Relaxed structures from a DFT study of C on Ga's site at the Ga core of the 30° Shockley partial in GaAs (F-43m)

They can include metastable forms and reference structures, such as a clean host or a free molecule. Learned potentials proposed many of the starting structures, and made any amorphous part.

The defect in the perfect supercell (As288CGa287, net moment 1 μB), relaxed in r2SCAN:
576
Lattice="20.8284 -19.6372 0 20.8284 19.6372 0 0 0 16.0337" pbc="T T T"
As 20.828 -17.186 0
Ga 23.143 -16.364 -0.001
As 16.2 -13.923 0
As 23.149 -13.909 0
Ga 18.514 -13.1 0
Ga 25.465 -13.086 -0.001
As 11.573 -10.645 -0.001
As 18.517 -10.643 0.001
As 25.474 -10.632 0
Ga 13.887 -9.825 0
Ga 20.832 -9.822 0.002
Ga 27.791 -9.809 -0.001
As 13.887 -7.369 0
As 20.835 -7.367 0.002
As 27.796 -7.358 0.006
Ga 9.256 -6.55 -0.001
Ga 16.201 -6.549 0.001
Ga 23.152 -6.548 0.004
Ga 30.107 -6.517 0.045
As 9.255 -4.094 -0.001
As 16.198 -4.094 0.001
As 23.14 -4.093 0.006
As 30.056 -4.074 0.041
As 37.028 -4.083 0.017
Ga 11.569 -3.274 0
Ga 18.512 -3.273 0.002
Ga 25.452 -3.273 0.011
Ga 32.377 -3.307 0.045
As 4.626 -0.82 -0.001
As 11.569 -0.818 0
As 18.511 -0.818 -0.001
As 25.453 -0.819 0.006
As 32.399 -0.849 0.005
As 39.335 -0.824 0.001
Ga 6.94 0 -0.001
Ga 13.883 0.001 -0.001
Ga 20.825 0 0.001
Ga 27.767 0 0.01
As 34.713 2.431 -0.001
As 6.942 2.457 0.001
As 27.769 2.452 0.004
Ga 9.255 3.277 -0.002
Ga 23.14 3.272 -0.001
Ga 30.088 3.259 0.002
Ga 37.025 3.257 -0.001
As 9.257 5.734 0.002
As 30.088 5.715 -0.001
Ga 32.401 6.536 0
As 11.561 8.995 0.017
As 15.002 9.075 1.925
As 17.27 12.282 1.925
Ga 19.671 -16.368 2.005
As 19.674 -13.913 2.005
As 26.614 -13.91 2.006
Ga 15.044 -13.1 2.004
Ga 21.99 -13.093 2.005
As 15.045 -10.644 2.004
As 21.993 -10.638 2.005
As 28.925 -10.635 2.012
Ga 17.36 -9.824 2.005
Ga 24.31 -9.818 2.005
Ga 31.234 -9.811 2.021
As 10.415 -7.369 2.003
As 17.36 -7.368 2.006
As 24.311 -7.364 2.009
Ga 12.73 -6.55 2.005
Ga 19.676 -6.549 2.007
Ga 26.627 -6.543 2.015
Ga 33.513 -6.518 2
As 5.783 -4.095 2.002
As 12.727 -4.094 2.005
As 19.669 -4.093 2.007
As 26.602 -4.09 2.021
Ga 8.097 -3.275 2.003
Ga 15.041 -3.274 2.005
Ga 21.983 -3.275 2.01
Ga 28.906 -3.26 2.042
Ga 35.859 -3.271 2.02
As 1.151 -0.823 2.002
As 8.098 -0.819 2.004
As 15.04 -0.819 2.004
As 21.983 -0.82 2.006
As 28.921 -0.812 2.02
As 35.867 -0.82 2.011
Ga 3.466 -0.004 2.003
Ga 10.412 0.002 2.003
Ga 17.354 0.002 2.003
Ga 24.297 -0.001 2.011
Ga 31.242 -0.017 2.014
Ga 38.183 -0.005 2.008
As 31.244 2.44 2.007
As 38.185 2.449 2.006
As 3.469 2.452 2.004
As 10.413 2.459 2.003
As 17.354 2.459 1.996
As 24.298 2.453 2.005
Ga 5.784 3.272 2.005
Ga 12.728 3.277 2.002
Ga 19.669 3.274 1.999
Ga 26.613 3.271 2.008
Ga 33.558 3.258 2.004
As 12.726 5.734 2.002
As 19.668 5.728 1.992
As 26.614 5.725 2.002
As 33.559 5.715 2.003
Ga 8.1 6.547 2.008
Ga 21.983 6.545 1.997
Ga 28.93 6.537 2.004
Ga 15.024 6.597 1.962
As 21.982 8.999 1.991
As 28.93 8.993 2.002
Ga 17.335 9.831 1.971
Ga 24.296 9.816 1.997
Ga 31.244 9.812 2.003
As 24.293 12.27 1.994
Ga 19.615 13.088 1.961
Ga 26.61 13.087 2
As 19.662 15.541 2.001
Ga 21.979 16.358 2.001
As 31.219 -7.357 2.051
As 33.54 -4.075 2.051
As 20.827 -17.186 4.009
Ga 23.142 -16.367 4.009
As 16.202 -13.914 4.01
As 23.143 -13.912 4.01
Ga 18.517 -13.095 4.01
Ga 25.457 -13.093 4.011
As 11.574 -10.644 4.008
As 18.519 -10.64 4.01
As 25.457 -10.639 4.014
Ga 13.888 -9.824 4.009
Ga 20.834 -9.821 4.01
Ga 27.77 -9.819 4.019
As 13.889 -7.369 4.01
As 20.834 -7.366 4.012
As 27.762 -7.365 4.029
Ga 9.256 -6.551 4.007
Ga 16.204 -6.549 4.011
Ga 23.149 -6.547 4.016
As 9.255 -4.095 4.008
As 16.199 -4.094 4.01
As 23.137 -4.093 4.017
As 30.076 -4.087 4.034
As 37.023 -4.094 4.012
Ga 4.624 -3.278 4.006
Ga 11.569 -3.274 4.008
Ga 18.512 -3.274 4.011
Ga 25.448 -3.273 4.025
As 4.624 -0.822 4.007
As 11.569 -0.818 4.008
As 18.512 -0.819 4.007
As 25.454 -0.819 4.017
As 32.395 -0.814 4.028
As 39.34 -0.822 4.01
Ga 6.939 -0.003 4.008
Ga 13.883 0.001 4.008
Ga 20.827 -0.001 4.01
Ga 27.766 0.004 4.024
Ga 34.712 -0.002 4.018
As 6.941 2.453 4.009
As 13.883 2.458 4.006
As 20.827 2.453 4.004
As 27.769 2.456 4.015
As 34.715 2.451 4.013
Ga 9.255 3.272 4.009
Ga 16.192 3.292 3.99
Ga 23.141 3.271 4.008
Ga 30.088 3.263 4.014
Ga 37.029 3.269 4.011
As 9.255 5.727 4.011
As 23.142 5.725 4.002
As 30.088 5.718 4.01
As 16.185 5.754 3.971
Ga 11.568 6.548 4.008
Ga 25.457 6.543 4.006
Ga 32.403 6.537 4.009
Ga 18.505 6.553 3.989
As 11.569 9.002 4.013
As 18.499 9.008 3.976
As 25.456 8.997 4.002
Ga 13.881 9.826 3.977
Ga 20.816 9.82 3.988
Ga 27.772 9.811 4.006
As 13.875 12.277 3.976
As 20.796 12.274 3.971
As 27.769 12.267 4.004
Ga 16.188 13.089 3.977
Ga 23.12 13.087 3.989
As 23.136 15.542 4.005
Ga 18.509 16.362 4.008
Ga 20.826 19.634 4.008
Ga 30.069 -6.541 4.053
Ga 32.387 -3.263 4.052
Ga 19.671 -16.368 6.014
As 19.673 -13.913 6.015
As 26.614 -13.911 6.015
Ga 15.046 -13.096 6.015
Ga 21.987 -13.094 6.015
As 15.047 -10.641 6.014
As 21.988 -10.639 6.017
As 28.93 -10.638 6.019
Ga 17.362 -9.822 6.016
Ga 24.302 -9.821 6.02
As 10.413 -7.37 6.012
As 17.364 -7.367 6.017
As 24.301 -7.366 6.025
As 31.243 -7.365 6.037
Ga 12.728 -6.55 6.013
Ga 19.681 -6.548 6.021
Ga 26.612 -6.546 6.036
Ga 33.557 -6.549 5.999
As 5.781 -4.095 6.011
As 12.726 -4.094 6.013
As 19.669 -4.092 6.017
As 26.61 -4.092 6.028
As 33.555 -4.096 6.036
Ga 8.096 -3.276 6.012
Ga 15.04 -3.274 6.014
Ga 21.982 -3.275 6.021
Ga 28.923 -3.272 6.036
Ga 35.87 -3.278 6.022
As 1.154 -0.822 6.013
As 8.096 -0.821 6.013
As 15.039 -0.818 6.012
As 21.983 -0.82 6.017
As 28.925 -0.818 6.027
As 35.87 -0.824 6.018
Ga 3.469 -0.003 6.013
Ga 10.411 -0.001 6.013
Ga 17.352 0.006 6.007
Ga 24.298 -0.001 6.021
Ga 31.24 -0.002 6.035
Ga 38.184 -0.004 6.016
As 31.244 2.45 6.024
As 3.47 2.452 6.014
As 10.412 2.454 6.013
As 17.35 2.464 5.997
As 24.299 2.453 6.015
As 38.186 2.45 6.015
Ga 5.784 3.271 6.014
Ga 12.725 3.275 6.011
Ga 19.667 3.275 6.004
Ga 26.613 3.273 6.019
Ga 33.559 3.267 6.019
As 12.727 5.729 6.01
As 19.666 5.729 5.994
As 26.613 5.726 6.013
As 33.56 5.722 6.016
Ga 8.099 6.545 6.016
Ga 15.042 6.548 5.992
Ga 21.98 6.547 6.001
Ga 28.932 6.533 6.018
As 15.041 8.999 5.976
As 21.98 9.001 5.993
As 28.93 8.99 6.013
Ga 10.416 9.818 6.022
Ga 17.355 9.817 5.989
Ga 24.295 9.817 6.002
Ga 31.244 9.811 6.013
As 17.355 12.271 5.976
As 24.287 12.271 5.995
Ga 19.667 13.087 5.991
Ga 26.605 13.086 6.004
As 19.667 15.542 6.009
Ga 21.98 16.361 6.01
As 20.828 -17.186 8.018
Ga 23.142 -16.366 8.018
As 16.203 -13.915 8.02
As 23.145 -13.911 8.02
Ga 18.517 -13.095 8.02
Ga 25.459 -13.092 8.02
As 11.573 -10.646 8.018
As 18.52 -10.64 8.021
As 25.462 -10.637 8.023
Ga 13.887 -9.825 8.019
Ga 20.835 -9.82 8.024
Ga 27.777 -9.82 8.026
As 13.887 -7.369 8.018
As 20.842 -7.365 8.028
As 27.784 -7.365 8.035
Ga 9.252 -6.55 8.014
Ga 16.202 -6.549 8.019
Ga 23.162 -6.548 8.038
Ga 30.098 -6.549 8.049
As 9.254 -4.095 8.016
As 16.198 -4.093 8.019
As 23.141 -4.093 8.027
As 30.087 -4.095 8.034
As 37.025 -4.101 8.02
Ga 4.623 -3.276 8.016
Ga 11.568 -3.275 8.017
Ga 18.51 -3.271 8.019
Ga 25.454 -3.276 8.031
Ga 32.404 -3.288 8.049
As 4.625 -0.821 8.018
As 11.568 -0.819 8.018
As 18.509 -0.814 8.014
As 25.457 -0.821 8.027
As 32.403 -0.834 8.034
As 39.341 -0.825 8.018
Ga 6.94 -0.002 8.018
Ga 13.882 0.001 8.017
Ga 20.824 0.002 8.018
Ga 27.771 0 8.03
Ga 34.715 -0.009 8.025
As 34.715 2.446 8.022
As 6.941 2.453 8.018
As 13.883 2.457 8.015
As 20.823 2.457 8.011
As 27.771 2.452 8.025
Ga 9.255 3.273 8.018
Ga 16.198 3.274 8.006
Ga 23.138 3.274 8.015
Ga 30.092 3.251 8.037
Ga 37.029 3.267 8.02
As 9.258 5.728 8.018
As 16.199 5.726 7.998
As 23.137 5.729 8.009
As 30.089 5.71 8.026
Ga 11.572 6.55 8.016
Ga 18.513 6.543 8
Ga 25.453 6.545 8.014
Ga 32.402 6.535 8.022
As 11.577 9.003 8.021
As 18.518 8.995 7.99
As 25.452 9 8.01
Ga 13.896 9.815 7.987
Ga 20.828 9.816 8
Ga 27.768 9.813 8.014
As 13.896 12.262 7.986
As 20.827 12.27 7.997
As 27.764 12.269 8.011
Ga 16.204 13.079 7.987
Ga 23.139 13.088 8.005
As 23.137 15.543 8.015
Ga 18.508 16.357 8.015
Ga 20.825 19.633 8.017
Ga 19.671 -16.369 10.023
As 19.676 -13.913 10.024
As 26.618 -13.908 10.024
Ga 15.043 -13.103 10.025
Ga 21.991 -13.092 10.025
As 15.044 -10.646 10.024
As 21.997 -10.636 10.028
As 28.938 -10.634 10.026
Ga 17.359 -9.824 10.024
Ga 24.314 -9.816 10.032
As 10.412 -7.369 10.02
As 17.359 -7.368 10.024
As 24.339 -7.362 10.044
As 31.292 -7.361 10.033
Ga 12.727 -6.55 10.021
Ga 19.674 -6.547 10.027
As 5.782 -4.094 10.02
As 12.726 -4.094 10.022
As 19.668 -4.091 10.024
As 26.615 -4.094 10.037
As 33.568 -4.142 10.033
Ga 8.097 -3.275 10.021
Ga 15.04 -3.274 10.022
Ga 21.982 -3.273 10.028
Ga 28.922 -3.272 10.026
Ga 35.866 -3.287 10.031
As 1.152 -0.822 10.022
As 8.098 -0.819 10.022
As 15.039 -0.819 10.021
As 21.981 -0.818 10.023
As 28.929 -0.822 10.036
As 35.87 -0.832 10.026
Ga 3.467 -0.002 10.022
Ga 10.412 0.002 10.022
Ga 17.353 0.003 10.02
Ga 24.295 0 10.026
Ga 38.182 -0.009 10.022
As 31.251 2.412 10.043
As 38.185 2.446 10.024
As 3.471 2.453 10.023
As 10.413 2.458 10.023
As 17.352 2.458 10.015
As 24.296 2.455 10.021
Ga 5.785 3.274 10.023
Ga 12.726 3.279 10.02
Ga 19.667 3.275 10.016
Ga 26.61 3.271 10.026
Ga 33.557 3.253 10.03
As 12.73 5.734 10.02
As 19.667 5.729 10.011
As 26.611 5.726 10.02
As 33.558 5.711 10.026
Ga 8.104 6.55 10.023
Ga 15.046 6.55 10.002
Ga 21.981 6.546 10.014
Ga 28.928 6.538 10.023
As 15.053 8.996 9.986
As 21.981 9.001 10.01
As 28.927 8.994 10.019
Ga 10.423 9.825 10.031
Ga 17.361 9.813 9.99
Ga 24.295 9.817 10.015
Ga 31.242 9.813 10.021
As 17.362 12.261 9.985
As 24.293 12.272 10.014
Ga 19.667 13.084 10.002
Ga 26.609 13.087 10.018
As 19.663 15.538 10.019
Ga 21.977 16.36 10.02
Ga 33.64 -6.607 10.052
Ga 26.669 -6.547 10.061
Ga 31.26 -0.056 10.06
As 20.827 -17.189 12.027
Ga 23.143 -16.364 12.028
As 16.199 -13.926 12.028
As 23.151 -13.908 12.029
Ga 18.513 -13.101 12.028
Ga 25.469 -13.084 12.03
As 11.572 -10.645 12.025
As 18.517 -10.644 12.028
As 25.481 -10.628 12.035
Ga 13.886 -9.825 12.026
Ga 20.832 -9.822 12.029
Ga 27.8 -9.805 12.037
As 13.885 -7.369 12.026
As 20.836 -7.367 12.03
Ga 9.254 -6.55 12.024
Ga 16.2 -6.549 12.027
Ga 23.153 -6.548 12.033
As 9.255 -4.094 12.025
As 16.197 -4.093 12.027
As 23.141 -4.093 12.032
As 30.068 -4.083 12.042
As 37.019 -4.143 12.016
Ga 4.625 -3.275 12.024
Ga 11.569 -3.275 12.026
Ga 18.511 -3.273 12.028
Ga 25.454 -3.272 12.036
As 4.627 -0.818 12.025
As 11.569 -0.819 12.026
As 18.51 -0.817 12.025
As 25.453 -0.819 12.031
As 39.333 -0.835 12.025
Ga 6.942 0.003 12.026
Ga 13.883 0.001 12.025
Ga 20.824 0.001 12.027
Ga 27.767 -0.003 12.036
Ga 34.709 -0.037 12.036
As 34.711 2.423 12.034
As 6.946 2.46 12.026
As 13.884 2.457 12.023
As 20.824 2.455 12.022
As 27.769 2.451 12.03
Ga 9.259 3.282 12.028
Ga 16.196 3.281 12.02
Ga 23.139 3.273 12.024
Ga 30.088 3.258 12.031
Ga 37.023 3.253 12.03
As 9.267 5.741 12.026
As 16.195 5.736 12.014
As 23.139 5.727 12.019
As 30.087 5.715 12.026
Ga 25.454 6.544 12.023
Ga 32.4 6.536 12.027
Ga 11.578 6.567 12.025
Ga 18.51 6.551 12.015
As 11.614 9.024 12.017
As 18.506 9.004 12.01
As 25.454 8.999 12.02
Ga 20.82 9.818 12.014
Ga 27.77 9.813 12.023
Ga 13.917 9.907 11.961
As 20.817 12.272 12.014
As 27.768 12.269 12.023
Ga 16.125 13.029 11.96
Ga 23.133 13.088 12.019
As 23.139 15.544 12.022
Ga 18.495 16.348 12.024
Ga 20.82 19.63 12.027
As 27.872 -7.354 12.074
Ga 30.22 -6.514 12.069
Ga 32.412 -3.415 12.068
As 32.421 -0.922 12.073
As 13.813 12.322 12.144
Ga 19.657 -16.388 14.03
As 19.667 -13.927 14.031
As 26.644 -13.88 14.031
Ga 15.043 -13.101 14.03
Ga 21.984 -13.1 14.031
As 15.044 -10.645 14.03
As 21.991 -10.643 14.032
As 29.007 -10.56 14.034
Ga 17.359 -9.824 14.031
Ga 24.307 -9.821 14.033
As 10.413 -7.369 14.028
As 17.36 -7.368 14.031
As 24.317 -7.365 14.034
Ga 12.728 -6.55 14.03
Ga 19.675 -6.548 14.032
Ga 26.636 -6.547 14.038
As 5.783 -4.094 14.028
As 12.726 -4.094 14.03
As 19.669 -4.093 14.032
As 26.61 -4.093 14.042
Ga 35.833 -3.416 14.035
Ga 8.097 -3.275 14.029
Ga 15.04 -3.274 14.031
Ga 21.983 -3.274 14.034
As 35.823 -0.922 14.033
As 1.157 -0.818 14.029
As 8.098 -0.819 14.03
As 15.04 -0.818 14.029
As 21.982 -0.819 14.031
As 28.924 -0.819 14.041
Ga 38.148 -0.057 14.029
Ga 3.473 0.006 14.029
Ga 10.412 0.001 14.03
Ga 17.353 0.003 14.029
Ga 24.296 0 14.035
Ga 31.247 -0.026 14.037
As 31.246 2.432 14.033
As 38.167 2.411 14.031
As 3.481 2.464 14.03
As 10.414 2.457 14.03
As 17.353 2.459 14.025
As 24.297 2.454 14.029
Ga 5.799 3.293 14.03
Ga 12.728 3.277 14.027
Ga 19.668 3.275 14.025
Ga 26.612 3.271 14.032
Ga 33.557 3.258 14.032
As 12.729 5.733 14.025
As 19.668 5.729 14.019
As 26.613 5.725 14.028
As 33.558 5.714 14.03
Ga 21.982 6.545 14.023
Ga 28.929 6.537 14.03
Ga 8.138 6.597 14.03
Ga 15.037 6.568 14.016
As 15.028 9.024 13.979
As 21.981 8.999 14.018
As 28.928 8.993 14.027
Ga 17.345 9.826 14.015
Ga 24.296 9.816 14.024
Ga 31.243 9.812 14.029
Ga 10.533 9.899 14.036
As 17.328 12.277 13.978
As 24.293 12.271 14.023
Ga 19.648 13.087 14.015
Ga 26.609 13.088 14.027
As 19.666 15.542 14.024
Ga 21.981 16.363 14.026
As 31.508 -7.2 14.15
As 33.489 -4.4 14.149
Ga 28.919 -3.27 14.055
C 33.322 -6.383 14.431
Ga 13.821 9.899 15.925
As 13.651 12.436 15.855
Ga 16.1 13.122 15.924
Ga 4.625 -3.276 16.032
Ga 34.71 -0.027 16.032
As 13.883 2.457 16.031
As 20.826 2.454 16.03
Ga 16.195 3.282 16.027
As 16.194 5.74 16.017
As 23.141 5.726 16.028
Ga 11.571 6.538 16.031
Ga 18.511 6.55 16.021
Ga 25.456 6.543 16.031
As 18.507 9.003 16.015
As 25.455 8.998 16.028
Ga 20.821 9.817 16.021
Ga 27.771 9.813 16.031
As 20.812 12.271 16.016
As 27.769 12.268 16.03
Ga 23.13 13.089 16.026
As 23.137 15.543 16.03
Ga 18.52 16.363 16.03
Ga 20.824 19.635 16.031
